Relaxed crystal structures

RhSbO4 (I41md), relaxed in r2SCAN+rVV10:
{"group": "I4_1md", "cell": {"a": 6.531, "c": 6.239}, "sites": [["Rh", "4a", 0, 0, 0], ["Sb", "4a", 0, 0, 0.4927], ["O", "8b", 0, 0.1921, 0.7409], ["O", "8b", 0, 0.1926, 0.251]]}

Al3RhO6 (R32), relaxed in r2SCAN+rVV10:
{"group": "R32", "cell": {"a": 4.848, "c": 26.458}, "sites": [["Rh", "6c", 0, 0, 0.0501], ["Al", "6c", 0, 0, 0.1973], ["Al", "6c", 0, 0, 0.2978], ["Al", "6c", 0, 0, 0.4502], ["O", "9d", 0.672, 0, 0], ["O", "18f", 0.3059, 0.0224, 0.7521], ["O", "9e", 0.6935, 0, 0.5]]}

Al3RhO6 (P-1), relaxed in r2SCAN+rVV10:
{"group": "P-1", "cell": {"a": 10.475, "b": 5.218, "c": 5.206, "alpha": 55.59, "beta": 55.44, "gamma": 55.44}, "sites": [["Rh", "2i", 0.1775, 0.3372, 0.3461], ["Al", "2i", 0.6726, 0.3605, 0.3487], ["Al", "2i", 0.0753, 0.1476, 0.1443], ["Al", "2i", 0.5721, 0.1506, 0.1521], ["O", "2i", 0.2825, 0.9177, 0.2554], ["O", "2i", 0.7743, 0.9715, 0.2254], ["O", "2i", 0.1266, 0.5549, 0.9269], ["O", "2i", 0.612, 0.558, 0.9647], ["O", "2i", 0.4712, 0.2449, 0.5615], ["O", "2i", 0.9725, 0.233, 0.5558]]}

Al3RhO6 (C2), relaxed in r2SCAN+rVV10:
{"group": "C2", "cell": {"a": 9.245, "b": 4.853, "c": 8.41, "beta": 107.49}, "sites": [["Al", "4c", 0.0938, 0, 0.1962], ["Al", "4c", 0.1497, 0.501, 0.0485], ["Al", "4c", 0.1522, 0.0043, 0.5514], ["Rh", "4c", 0.1072, 0.5035, 0.7038], ["O", "2a", 0, 0.8032, 0], ["O", "2b", 0, 0.2953, 0.5], ["O", "4c", 0.0026, 0.8705, 0.3483], ["O", "4c", 0.0037, 0.3398, 0.1447], ["O", "4c", 0.241, 0.6852, 0.2491], ["O", "4c", 0.243, 0.1575, 0.0842], ["O", "4c", 0.2445, 0.1698, 0.4059]]}

Lu3RhO6 (R-3), relaxed in r2SCAN:
{"group": "R-3", "cell": {"a": 9.237, "c": 10.567}, "sites": [["Lu", "18f", 0.0432, 0.2664, 0.2021], ["Rh", "3a", 0, 0, 0], ["Rh", "3b", 0, 0, 0.5], ["O", "18f", 0.0262, 0.2094, 0.4026], ["O", "18f", 0.187, 0.1582, 0.1203]]}
